Relaxed structures from a DFT study of gaseous Mg(vinyl)2; name: divinylmagnesium

They can include metastable forms and fragments. An ion may have rearranged or come apart. Learned potentials proposed many of the starting structures.

The neutral form of Mg(vinyl)2 (4 C, 6 H and 1 Mg atoms, singlet), relaxed in ωB97X-D3(BJ):
11
pbc="F F F"
Mg -0.386 0.326 -0.12
C -1.568 -2.404 0.021
C -1.732 -1.143 0.438
H -2.248 -3.215 0.287
H -0.737 -2.71 -0.616
H -2.609 -0.993 1.072
C 2.091 1.963 0.144
C 1.044 1.723 -0.654
H 2.87 2.689 -0.094
H 2.238 1.447 1.094
H 1.037 2.317 -1.572

The cation of Mg(vinyl)2 (4 C, 6 H and 1 Mg atoms, charge +1, doublet), relaxed in ωB97X-D3(BJ):
11
pbc="F F F"
Mg -0.26 0.235 -0.205
C -1.612 -2.377 0.038
C -1.629 -1.108 0.449
H -2.344 -3.103 0.39
H -0.881 -2.773 -0.664
H -2.41 -0.821 1.153
C 2.019 1.956 0.202
C 1.389 1.622 -0.903
H 2.145 3.012 0.466
H 2.423 1.234 0.913
H 1.157 2.123 -1.841

The anion of Mg(vinyl)2 (4 C, 6 H and 1 Mg atoms, charge -1, doublet), relaxed in ωB97X-D3(BJ):
11
pbc="F F F"
Mg 0.222 -0.121 1.393
C -1.789 -1.586 -0.361
C -1.361 -1.491 0.907
H -2.589 -2.258 -0.691
H -1.35 -0.983 -1.16
H -1.896 -2.158 1.595
C 2.047 1.943 -0.113
C 1.061 1.041 -0.209
H 2.441 2.512 -0.963
H 2.526 2.169 0.842
H 0.688 0.931 -1.239
